Relaxed structures: amorphous SiO2/HfO2 with an oxide layer of 75% Ti and 25% Sc

Each slab has the added oxide between SiO2 below and HfO2 above. Learned potentials melted, quenched and relaxed it. DFT then relaxed only its middle, for up to 12 steps.

A slab (Hf24O111Sc2Si24Ti6), relaxed in r2SCAN:
167
Lattice="10.5 0 0 0 10.5 0 0 0 29" pbc="T T F"
O 6.755 5.609 5.421
O 3.919 6.022 5.412
O 9.316 6.219 5.429
O 10.026 8.776 5.428
O 8.464 3.611 5.596
O 1.366 6.71 5.594
O 8.96 0.891 5.81
Si 8.218 5.173 5.995
Si 10.4 7.28 5.996
O 2.693 2.35 6.108
Si 5.292 5.45 6.095
O 5.055 3.831 6.162
O 0.951 0.298 6.276
Si 9.948 10.167 6.278
Si 2.692 6.386 6.446
Si 8.991 2.382 6.515
O 4.995 1.237 6.803
Si 4.161 2.634 6.78
O 0.071 2.704 6.787
Si 1.38 1.749 6.874
O 3.12 7.67 7.34
O 5.299 9.043 7.414
O 2.547 5.173 7.539
O 5.401 6.365 7.462
O 8.339 5.241 7.614
O 10.437 7.407 7.627
O 9.418 9.768 7.776
Si 5.199 0.071 7.929
O 8.08 2.36 7.869
Si 4.609 7.704 7.997
O 3.86 3.095 8.302
O 1.715 1.569 8.437
O 6.625 0.3 8.636
Si 9.597 8.398 8.626
O 3.906 0.121 8.907
Si 3.162 4.442 8.867
O 8.208 7.57 8.895
Si 7.443 1.596 9.133
Si 8.342 5.941 9.055
Si 2.622 0.821 9.542
O 4.624 7.807 9.614
O 9.757 5.309 9.749
O 1.748 4.255 9.768
O 4.033 5.389 9.79
O 6.5 2.614 9.998
O 10.355 8.567 10.026
O 8.643 1.091 10.081
O 1.839 10.096 10.233
O 7.37 5.903 10.38
O 3.104 1.892 10.608
Si 0.372 4.457 10.646
Si 3.782 6.797 10.569
O 2.272 7.435 10.642
Si 1.289 8.721 10.803
O 10.248 2.966 11.046
O 7.577 8.622 11.3
Si 9.187 1.805 11.446
Si 6.348 2.76 11.631
Si 7.723 7.002 11.576
O 4.317 6.503 12.046
O 5.831 4.223 12.069
O 9.285 7.131 12.085
O 9.804 0.528 12.242
O 5.221 1.727 12.19
Si 3.573 1.797 12.159
O 7.854 2.433 12.19
O 0.687 5.061 12.17
Ti 9.07 9.218 12.205
O 0.778 8.829 12.354
O 2.886 0.474 12.764
O 3.041 3.179 12.781
Si 5.465 5.61 12.803
O 6.791 6.539 12.797
Ti 0.156 6.748 13.531
O 8.458 9.23 13.81
Hf 1.538 3.773 13.889
Hf 1.36 10.402 13.907
O 0.916 1.831 14.185
O 4.993 5.411 14.334
O 1.22 5.729 14.601
O 9.303 6.285 14.553
O 0.541 8.255 14.735
O 5.276 8.232 14.848
O 10.271 3.731 15.243
Sc 7.215 8.8 15.33
O 2.711 10.092 15.272
O 2.857 3.842 15.399
O 8.15 1.969 15.607
O 6.029 0.036 15.739
Ti 5.251 6.561 15.719
O 7.073 6.813 15.711
O 10.492 10.396 15.729
Ti 10.06 5.315 15.946
Sc 10.196 1.857 15.995
Si 10.425 8.833 16.129
Hf 4.242 9.424 16.169
Ti 6.601 1.667 16.298
O 3.627 7.464 16.6
O 8.928 8.407 16.645
O 4.897 2.424 16.932
O 1.673 2.139 16.993
Ti 3.184 3.231 16.995
O 8.763 5.226 17.298
O 0.743 5.447 17.445
O 5.793 5.635 17.425
O 0.853 8.406 17.434
O 6.233 8.472 17.5
Hf 7.504 6.832 17.764
O 3.261 4.874 18.044
Hf 2.225 6.752 17.981
O 7.026 1.555 18.08
O 9.967 1.732 18.052
O 4.095 10.072 18.101
Hf 1.344 1.739 18.948
O 3.264 2.27 18.937
Hf 5.104 1.642 19.056
Hf 9.97 5.073 19.171
Hf 4.897 5.304 19.187
O 9.005 7.014 19.163
Hf 5.126 8.708 19.179
O 3.759 7.118 19.274
Hf 10.156 8.748 19.25
Hf 8.556 1.647 19.397
O 8.822 10.132 19.411
O 5.782 3.468 19.645
O 8.684 3.635 19.589
O 6.297 6.876 19.627
O 0.907 3.552 19.693
O 1.024 6.934 19.665
O 1.067 10.351 19.673
O 6.022 10.449 19.792
O 4.931 1.691 21.323
O 10.182 1.696 21.321
O 4.935 5.191 21.324
O 10.185 5.197 21.323
O 4.937 8.697 21.326
O 10.189 8.689 21.324
O 2.206 1.69 21.517
O 7.456 1.692 21.52
O 2.21 5.191 21.519
O 7.46 5.192 21.518
O 2.215 8.69 21.517
O 7.462 8.69 21.519
Hf 1.093 3.441 21.804
Hf 6.342 3.442 21.807
Hf 1.095 6.942 21.808
Hf 6.346 6.941 21.808
Hf 1.095 10.439 21.804
Hf 6.343 10.44 21.808
Hf 3.678 1.689 22.906
Hf 8.927 1.692 22.905
Hf 3.678 5.189 22.907
Hf 8.929 5.191 22.907
Hf 3.681 8.69 22.909
Hf 8.931 8.69 22.908
O 2.529 3.439 23.334
O 4.969 3.441 23.276
O 7.779 3.443 23.335
O 10.219 3.444 23.273
O 2.531 6.941 23.337
O 4.972 6.939 23.277
O 7.782 6.941 23.337
O 10.223 6.941 23.279
O 2.53 10.439 23.333
O 4.972 10.442 23.281
O 7.781 10.44 23.334
O 10.222 10.443 23.272

A slab (Hf24O111Sc2Si24Ti6), relaxed in r2SCAN:
167
Lattice="10.5 0 0 0 10.5 0 0 0 29" pbc="T T F"
O 10.09 9.16 5.285
O 9.346 1.275 5.37
O 10.116 6.56 5.355
O 9.196 4.045 5.501
O 2.081 8.043 5.595
Si 0.441 7.893 5.867
O 7.469 5.895 6.035
Si 9.087 5.543 6.146
Si 9.2 10.285 6.061
O 4.703 9.292 6.185
O 7.614 9.796 6.158
Si 9.341 2.633 6.29
O 4.55 5.86 6.342
O 5.853 1.203 6.352
Si 3.198 8.731 6.667
Si 6.062 10.117 6.697
O 5.995 3.833 6.813
Si 6.083 5.442 6.809
O 0.166 2.857 7.192
Si 6.465 2.39 7.295
O 8.076 2.392 7.27
O 2.293 9.936 7.261
Si 3.392 6.002 7.543
O 0.282 7.858 7.508
O 10.027 10.475 7.466
O 1.754 5.787 7.61
O 9.614 5.577 7.723
O 3.493 7.612 7.82
Si 1.002 10.329 8.161
O 6.267 6.156 8.252
Si 0.398 6.431 8.319
O 6.15 9.936 8.313
O 3.85 4.76 8.513
O 1.461 1.271 8.742
Si 0.568 2.601 8.734
O 6.029 2.026 8.812
O 1.446 3.833 9.324
Si 6.439 0.575 9.439
O 0.587 9.581 9.606
O 8.033 0.457 9.72
Si 2.981 4.162 9.73
O 9.888 2.373 9.806
Si 6.178 6.073 9.924
O 0.316 6.443 9.893
O 3.635 2.753 10.166
O 4.959 7.097 10.278
O 7.613 6.48 10.589
O 2.445 7.911 10.694
Ti 9.339 10.3 10.743
O 5.582 0.389 10.779
O 5.695 4.709 10.757
O 2.895 5.432 10.79
O 2.713 10.456 10.837
Si 1.644 9.276 10.89
Si 3.606 6.893 11.133
O 8.477 8.858 11.213
Si 10.193 2.489 11.432
Ti 2.994 1.633 11.473
O 1.297 2.172 11.632
Sc 0.424 5.59 11.739
Si 8.21 7.37 11.835
O 9.872 3.96 11.916
O 9.453 1.135 11.976
O 0.567 9.267 12.069
O 6.132 2.551 12.186
Si 5.327 3.948 12.165
Si 5.67 0.981 12.305
O 3.709 3.596 12.51
O 9.648 6.996 12.559
O 3.952 7.153 12.679
O 4.131 1.025 12.849
O 7.069 7.546 12.942
O 6.627 0.068 13.153
O 1.746 5.269 13.243
O 5.686 4.885 13.431
Si 2.622 4.031 13.721
Hf 0.228 8.586 14.045
O 1.647 2.805 14.118
Si 3.732 7.667 14.211
Hf 6.822 8.926 14.293
O 2.158 7.966 14.436
O 4.65 9.014 14.539
O 8.814 9.586 14.499
O 0.859 10.388 14.505
O 8.322 2.296 14.605
O 8.453 5.385 14.63
Si 5.05 5.003 14.938
O 3.645 4.148 15.019
O 4.487 6.528 15.149
Ti 1.264 1.429 15.225
Ti 8.011 3.85 15.453
Hf 8.533 0.665 15.793
O 10.132 7.607 15.797
O 6.207 4.312 15.867
O 7.213 7.608 15.855
O 6.56 10.475 15.884
O 2.821 1.278 16.14
Ti 8.717 6.51 16.102
Hf 4.557 0.067 16.15
O 10.379 1.688 16.376
O 9.046 4.673 16.896
O 8.02 2.419 17.14
O 4.287 9.074 17.312
O 4.897 1.592 17.408
O 8.729 9.893 17.492
O 1.331 3.858 17.638
O 1.189 9.462 17.695
Hf 3.098 2.77 17.771
O 4.6 4.078 17.833
Sc 6.736 8.171 17.897
Hf 9.929 3.097 17.98
O 8.621 7.192 17.952
Ti 10.056 8.333 18.03
Hf 6.316 2.83 18.163
O 0.833 6.979 18.349
Hf 2.728 8.158 18.253
O 5.647 6.743 18.42
O 2.504 1.452 19.006
O 9.998 1.361 19.129
O 3.068 6.473 19.252
Hf 8.216 0.121 19.418
Hf 1.169 0.155 19.413
O 6.84 1.445 19.376
Hf 1.375 5.211 19.353
Hf 4.8 5.333 19.395
O 6.899 9.138 19.619
O 2.968 3.987 19.749
O 6.394 4.066 19.727
O 10.173 4.112 19.677
O 10.002 9.175 19.727
O 2.728 9.223 19.808
O 1.265 5.198 21.459
O 4.78 5.195 21.46
O 8.269 5.201 21.462
O 4.781 10.445 21.466
O 8.281 10.45 21.463
O 1.27 10.451 21.462
O 1.275 7.925 21.648
O 1.27 2.675 21.652
O 4.773 2.669 21.65
O 8.271 2.674 21.654
O 4.778 7.922 21.654
O 8.276 7.923 21.659
Hf 3.022 3.788 21.94
Hf 6.522 3.792 21.945
Hf 10.019 3.793 21.943
Hf 3.026 9.041 21.945
Hf 6.529 9.041 21.948
Hf 10.026 9.045 21.945
Hf 1.271 1.208 23.044
Hf 4.774 1.207 23.045
Hf 8.273 1.207 23.045
Hf 1.272 6.458 23.039
Hf 4.775 6.455 23.042
Hf 8.275 6.455 23.046
O 3.022 5.165 23.404
O 6.524 5.165 23.418
O 10.02 5.167 23.414
O 3.023 10.416 23.412
O 6.53 10.417 23.417
O 10.026 10.417 23.419
O 3.022 2.357 23.47
O 6.519 2.358 23.474
O 10.021 2.359 23.472
O 3.023 7.605 23.47
O 6.523 7.607 23.476
O 10.029 7.608 23.472

A slab (Hf24O111Sc2Si24Ti6), relaxed in r2SCAN:
167
Lattice="10.5 0 0 0 10.5 0 0 0 29" pbc="T T F"
O 8.869 8.301 5.32
O 10.175 5.834 5.441
O 0.759 0.532 5.577
O 0.396 3.266 5.623
O 6.502 7.397 5.567
O 6.655 10.052 5.57
O 6.299 2.237 5.707
O 8.28 4 5.721
O 0.887 8.255 5.882
Si 10.03 7.358 6.008
Si 7.415 8.677 5.964
Si 9.808 4.388 6.116
O 5.803 4.938 6.119
Si 6.811 3.659 6.313
Si 0.844 1.93 6.428
Si 6.358 0.833 6.551
Si 0.954 9.727 6.563
Si 6.037 6.415 6.762
O 2.39 1.992 6.991
O 2.43 9.941 7.231
O 4.859 0.7 7.267
O 7.738 0.859 7.45
O 4.779 7.23 7.404
O 10.222 1.77 7.628
O 9.678 7.114 7.571
O 7.6 8.695 7.607
O 10.159 9.803 7.585
Si 3.263 0.778 7.702
O 9.866 4.404 7.731
O 6.827 3.411 7.91
O 7.197 6.24 7.921
Si 9.21 0.554 8.097
Si 8.287 7.394 8.339
O 2.878 5.903 8.472
O 4.265 3.652 8.729
O 1.561 3.755 8.73
Si 3.914 7.117 8.747
Si 0.12 4.354 9.116
Si 2.935 4.436 9.134
Si 5.842 3.468 9.212
O 3.001 0.847 9.321
O 3.018 8.277 9.39
O 9.022 0.434 9.707
O 0.105 5.764 9.913
O 4.997 6.864 9.938
O 8.63 7.568 9.868
O 6.022 2.113 10.067
O 9.965 3.379 10.18
O 6.252 4.665 10.213
O 0.64 8.21 10.393
Si 10.017 7.11 10.58
O 2.917 4.52 10.725
Si 2.192 8.154 10.799
Si 3.144 0.393 10.882
Si 5.774 5.975 11.031
O 4.706 0.089 11.084
Si 8.671 0.603 11.281
Si 5.801 1.216 11.411
O 2.424 9.578 11.49
O 7.119 0.297 11.626
Si 9.474 3.56 11.69
O 8.707 2.155 11.819
O 6.963 6.759 11.771
O 2.497 6.857 11.783
O 2.647 1.554 11.928
O 8.441 4.729 11.933
Si 3.179 5.354 12.062
O 9.609 6.996 12.134
O 4.759 5.609 12.238
O 9.743 0.008 12.33
O 5.125 2.131 12.616
Si 8.262 6.195 12.555
O 0.096 3.484 12.86
O 2.827 4.216 13.195
Ti 3.43 2.3 13.389
Hf 10.106 1.559 13.619
O 8.098 6.194 14.126
O 0.949 6.069 14.27
O 1.524 2.041 14.431
O 8.52 2.249 14.392
Ti 1.171 4.283 14.661
O 1.581 9.638 14.722
O 3.866 1.263 14.935
Ti 1.163 7.758 15.039
O 6.609 0.169 15.486
O 10.144 0.68 15.574
O 5.306 5.885 15.624
O 2.703 4.287 15.74
Ti 1.436 0.564 15.762
Hf 7.169 6.247 15.829
O 10.462 3.92 15.91
O 2.679 7.449 15.87
Sc 8.147 1.372 16.021
Ti 5.247 1.004 16.142
O 10.356 7.914 16.245
O 6.377 2.535 16.274
O 7.05 8.04 16.39
Hf 3.58 5.835 16.524
O 7.705 5.21 17.54
O 1.687 2.187 17.647
O 1.244 10.267 17.575
O 5.22 10.193 17.68
O 4.509 2.088 17.839
O 8.493 2.587 17.835
O 8.432 10.359 17.82
Sc 10.459 3.501 17.866
Hf 6.534 3.414 18.038
O 4.717 4.589 17.951
O 1.663 4.675 18.024
Hf 10.212 8.938 17.958
Hf 6.842 8.976 18.102
Ti 3.058 3.242 18.364
O 3.353 6.78 18.451
O 8.624 7.867 18.707
O 0.814 7.763 19.004
O 6.26 7.288 19.129
Hf 4.827 0.748 19.421
Hf 1.442 0.831 19.367
Hf 8.555 1.143 19.427
Hf 1.523 6.055 19.429
Hf 8.193 6.087 19.369
O 6.603 2.029 19.475
O 10.326 2.162 19.514
Hf 4.832 5.962 19.487
O 10.025 5.13 19.591
O 3.043 2.191 19.819
O 10.155 10.148 19.84
O 6.616 4.769 19.885
O 6.581 10.034 19.917
O 3.137 10.146 19.888
O 3.155 4.784 20.023
O 4.865 0.746 21.547
O 1.361 0.751 21.547
O 8.369 0.75 21.551
O 1.365 6.002 21.559
O 4.867 5.997 21.556
O 8.372 5.999 21.555
O 4.864 3.47 21.745
O 8.37 3.473 21.75
O 1.369 8.721 21.747
O 4.87 8.719 21.741
O 8.373 8.722 21.745
O 1.368 3.474 21.755
Hf 3.118 4.588 22.043
Hf 6.617 4.587 22.036
Hf 10.119 4.591 22.043
Hf 3.119 9.836 22.027
Hf 6.621 9.837 22.03
Hf 10.12 9.841 22.033
Hf 1.366 1.999 23.137
Hf 4.865 1.999 23.132
Hf 8.367 2.001 23.137
Hf 1.37 7.255 23.142
Hf 4.871 7.253 23.137
Hf 8.372 7.253 23.137
O 3.115 0.706 23.498
O 6.616 0.706 23.503
O 10.117 0.708 23.508
O 3.119 5.96 23.513
O 6.622 5.957 23.508
O 10.119 5.961 23.517
O 3.119 3.147 23.57
O 6.614 3.148 23.56
O 10.116 3.15 23.569
O 3.122 8.402 23.56
O 6.62 8.399 23.558
O 10.12 8.404 23.565

A slab (Hf24O111Sc2Si24Ti6), relaxed in r2SCAN:
167
Lattice="10.5 0 0 0 10.5 0 0 0 29" pbc="T T F"
O 4.819 0.511 5.313
O 2.461 5.691 5.476
O 5.513 8.206 5.465
O 2.208 0.648 5.641
O 7.657 6.452 5.618
O 1.726 8.403 5.58
O 7.354 10.024 5.58
O 10.147 10.12 5.553
O 3.628 3.132 5.667
O 5.112 5.533 5.653
O 10.402 6.494 5.846
Si 5.764 9.775 5.908
Si 3.611 1.467 5.989
Si 3.704 4.766 6.079
Si 6.106 6.777 6.056
Si 1.471 6.856 6.114
Si 1.202 9.896 6.059
Si 8.765 9.824 6.397
Si 8.962 6.721 6.588
O 8.879 8.307 6.993
O 5.441 9.821 7.515
O 8.666 0.412 7.587
O 3.866 1.414 7.59
O 8.414 3.063 7.735
O 3.632 4.993 7.7
O 1.766 6.825 7.723
O 6.324 6.992 7.662
O 1.096 9.805 7.663
O 8.94 5.704 7.868
Si 5.03 0.634 8.406
Si 7.987 1.631 8.384
O 6.371 1.542 8.457
Si 3.048 6.274 8.544
Si 8.961 4.293 8.665
O 4.09 7.516 8.743
O 0.04 3.918 9.025
Si 5.662 7.375 9.084
Si 0.811 9.339 9.188
O 9.959 8.474 9.482
O 2.348 5.489 9.766
O 4.477 0.556 9.933
O 8.549 1.547 9.935
O 7.985 4.421 9.928
O 2.022 8.555 9.947
O 6.151 8.69 9.866
O 0.627 0.239 9.981
O 5.798 6.025 10.013
Si 0.881 4.877 10.12
O 10.386 6.101 10.458
Si 7.188 5.591 10.701
O 8.019 6.976 10.672
Si 9.564 7.463 10.694
Si 4.003 1.29 11.336
O 2.39 1.455 11.442
Si 1.065 0.52 11.496
Si 8.578 1.236 11.53
O 1.224 4.167 11.544
O 4.49 2.797 11.672
Ti 2.513 8.257 11.697
Hf 5.951 9.385 11.723
O 4.267 8.28 11.946
O 7.842 10.324 11.857
O 9.7 8.158 12.139
O 10.169 1.145 12.182
O 6.976 5.028 12.182
O 7.816 2.457 12.281
O 1.968 6.651 12.266
O 4.808 0.358 12.39
O 1.612 9.753 12.351
Si 1.873 5.114 12.732
Si 7.227 3.724 13.108
Si 4.287 3.303 13.223
O 3.347 4.608 13.194
O 6.578 8.697 13.578
O 5.786 3.47 13.814
Hf 8.818 8.809 13.79
O 0.801 5.045 13.924
O 3.571 2.22 14.221
O 8.278 4.089 14.258
O 8.446 0.407 14.512
O 8.999 6.879 14.599
O 0.133 9.358 14.581
Sc 10.434 0.912 14.886
Ti 9.946 4.41 14.885
O 2.164 7.298 15.047
Ti 5.345 8.982 15.01
O 3.563 9.527 15.059
O 0.057 2.826 15.309
Ti 1.637 8.704 15.636
Hf 3.636 0.977 15.696
O 5.79 0.138 15.823
O 8.173 8.821 15.902
O 1.683 0.595 16.117
Ti 7.87 0.15 16.219
O 5.514 7.699 16.188
Ti 9.053 7.063 16.341
O 9.937 5.249 16.575
O 9.609 0.534 16.765
O 0.17 7.827 16.854
O 4.003 1.811 17.467
O 7.329 1.822 17.607
O 7.64 6.577 17.654
O 1.942 9.111 17.855
O 1.877 6.233 18.014
O 7.235 9.655 18.025
Hf 0.679 0.516 18.061
O 1.339 2.584 18.099
Hf 6.035 7.962 18.108
O 4.693 9.527 18.065
Hf 0.605 4.544 18.156
Sc 5.663 0.768 18.288
Si 0.8 7.748 18.486
O 10.25 9.09 18.946
O 9.398 4.057 19.01
O 10.175 6.518 19.03
O 4.127 4.189 19.125
O 9.553 1.039 19.341
Hf 3.105 2.483 19.301
Hf 8.104 2.504 19.33
O 4.503 7.415 19.343
Hf 3.211 5.874 19.505
Hf 8.311 5.866 19.459
Hf 3.269 9.492 19.465
Hf 8.498 9.766 19.577
O 1.823 0.577 19.787
O 4.29 0.852 19.796
O 7.089 4.267 19.934
O 1.702 4.35 19.943
O 1.82 7.801 19.933
O 7.324 7.782 19.904
O 7.032 0.8 20.004
O 2.995 2.505 21.574
O 8.248 2.505 21.592
O 2.991 6.003 21.573
O 8.243 6.009 21.591
O 2.997 9.518 21.575
O 8.252 9.515 21.592
O 0.466 2.505 21.778
O 5.722 2.507 21.784
O 0.463 6.004 21.775
O 5.717 6.009 21.778
O 0.469 9.507 21.78
O 5.723 9.51 21.783
Hf 1.583 0.757 22.06
Hf 6.837 0.758 22.077
Hf 1.579 4.255 22.058
Hf 6.833 4.258 22.074
Hf 1.578 7.756 22.056
Hf 6.832 7.758 22.075
Hf 4.242 2.506 23.165
Hf 9.5 2.503 23.175
Hf 4.241 6.006 23.162
Hf 9.497 6.003 23.174
Hf 4.245 9.51 23.163
Hf 9.502 9.505 23.175
O 2.952 0.762 23.536
O 2.948 4.258 23.531
O 8.202 4.256 23.548
O 2.949 7.759 23.526
O 8.203 7.758 23.548
O 0.149 0.754 23.595
O 5.392 0.757 23.597
O 8.206 0.757 23.553
O 0.145 4.254 23.593
O 5.388 4.26 23.592
O 0.145 7.751 23.59
O 5.387 7.757 23.593

A slab (Hf24O111Sc2Si24Ti6), relaxed in r2SCAN:
167
Lattice="10.5 0 0 0 10.5 0 0 0 29" pbc="T T F"
O 3.666 2.724 5.427
O 3.032 5.545 5.35
O 1.016 7.548 5.384
O 10.329 9.98 5.575
O 8.821 7.913 5.651
O 4.324 0.111 5.811
O 6.169 8.656 5.775
O 1.853 0.997 5.958
O 6.963 6.157 6.015
Si 2.386 6.914 6.032
O 3.54 8.05 6.012
O 9.912 2.078 6.071
Si 3.625 4.202 6.116
Si 10.304 8.427 6.053
Si 3.38 1.358 6.278
Si 7.364 7.682 6.318
Si 0.332 0.782 6.394
Si 4.714 9.126 6.356
O 7.902 3.769 6.503
O 5.187 4.408 6.484
O 10.488 4.592 6.795
Si 9.413 3.357 6.939
Si 6.7 4.818 6.861
O 2.556 3.998 7.34
O 1.871 6.428 7.516
O 10.494 8.426 7.683
Si 1.29 4.928 7.751
O 3.558 1.579 7.885
O 7.48 7.823 7.918
O 0.295 0.471 7.997
O 4.841 9.188 7.957
O 9.469 2.91 8.499
O 6.757 5.049 8.472
Si 10.331 9.633 8.773
O 4.723 3.605 9.099
O 8.762 9.831 9.1
Si 4.307 2.023 9.246
O 0.777 4.658 9.268
Si 7.822 8.532 9.309
O 5.446 0.86 9.392
Si 5.17 9.757 9.439
Si 10.448 3.318 9.722
Si 5.99 4.38 9.72
O 6.475 9.013 10.031
O 1.06 2.239 10.126
O 0.657 9.353 10.122
O 8.64 7.503 10.224
O 6.96 3.256 10.361
O 3.999 9.351 10.474
O 3.501 1.899 10.648
O 5.516 5.458 10.823
O 9.567 3.417 11.056
Si 2.056 1.917 11.35
Si 8.038 3.598 11.511
O 7.897 5.186 11.741
Si 1.049 9.53 11.674
Ti 8.782 6.715 11.83
O 1.591 0.514 11.966
Si 3.812 8.745 11.972
O 2.215 8.523 12.13
O 4.388 7.26 12.174
Si 5.01 5.795 12.33
O 10.433 6.161 12.269
O 2.042 2.937 12.622
O 4.042 4.557 12.72
O 10.297 9.185 12.656
O 7.679 2.704 12.78
O 4.431 9.749 13.072
O 8.046 7.421 13.322
Si 2.816 3.982 13.572
O 6.004 5.877 13.617
O 1.852 5.267 13.96
Ti 0.083 5.83 14.038
O 8.941 4.863 14.314
Si 10.353 9.019 14.284
Si 6.861 7.034 14.368
Ti 7.695 2.416 14.564
O 0.233 7.491 14.75
O 6.055 8.338 14.793
O 8.931 9.315 14.92
O 1.008 9.974 14.934
Hf 5.099 10.057 14.889
O 6.641 0.917 15.012
O 9.131 1.656 15.101
O 3.061 3.59 15.141
O 3.53 0.89 15.178
O 7.449 6.508 15.836
O 0.218 5.055 15.936
O 7.362 3.577 16.038
Ti 2.159 5.05 16.013
Ti 2.35 10.453 16.048
Sc 8.214 0.055 16.127
Ti 8.7 5.025 16.08
O 3.464 6.252 16.08
O 3.783 9.18 16.263
O 6.441 9.623 17.27
O 2.01 1.25 17.487
O 2.053 3.883 17.634
O 9.07 6.539 17.634
Hf 3.45 7.617 17.597
O 8.803 1.378 17.697
O 5.439 1.498 17.658
O 1.64 6.513 17.669
O 1.706 9.108 17.666
O 9.045 9.161 17.71
O 9.029 3.931 17.76
Hf 7.264 7.78 17.809
O 5.348 4.005 17.885
O 5.396 7.062 17.869
Sc 0.139 2.513 18.03
Hf 7.099 2.705 18.03
Hf 3.741 2.596 18.066
Hf 0.126 7.796 18.169
Hf 5.54 10.421 19.079
Hf 1.992 10.422 19.243
Hf 1.87 5.168 19.291
Hf 8.967 5.221 19.32
Hf 5.384 5.428 19.268
O 3.547 6.319 19.341
Hf 8.895 10.498 19.288
O 0.216 1.045 19.375
O 3.688 1.103 19.421
O 7.244 6.345 19.352
O 3.75 9.08 19.422
O 7.143 1.12 19.514
O 7.191 9.019 19.64
O 0.223 3.771 19.671
O 3.574 3.777 19.727
O 7.253 3.833 19.701
O 0.153 6.369 19.659
O 0.184 9.049 19.755
O 1.931 4.931 21.362
O 5.44 4.93 21.358
O 8.936 4.929 21.361
O 1.934 10.183 21.361
O 5.441 10.185 21.356
O 8.944 10.179 21.365
O 5.443 7.66 21.541
O 1.935 2.406 21.55
O 5.438 2.409 21.551
O 8.935 2.402 21.551
O 1.939 7.658 21.553
O 8.945 7.655 21.553
Hf 0.184 3.525 21.843
Hf 3.685 3.526 21.843
Hf 7.189 3.526 21.845
Hf 3.692 8.777 21.839
Hf 7.195 8.778 21.84
Hf 0.192 8.778 21.851
Hf 1.937 0.941 22.942
Hf 5.439 0.943 22.94
Hf 8.937 0.941 22.946
Hf 1.936 6.192 22.942
Hf 5.439 6.195 22.935
Hf 8.938 6.19 22.943
O 0.186 4.901 23.314
O 3.687 4.906 23.308
O 7.189 4.904 23.314
O 0.192 10.153 23.322
O 3.693 10.153 23.307
O 7.189 10.154 23.309
O 0.185 2.093 23.371
O 3.686 2.094 23.37
O 7.187 2.095 23.375
O 0.189 7.343 23.378
O 3.692 7.345 23.364
O 7.187 7.345 23.365
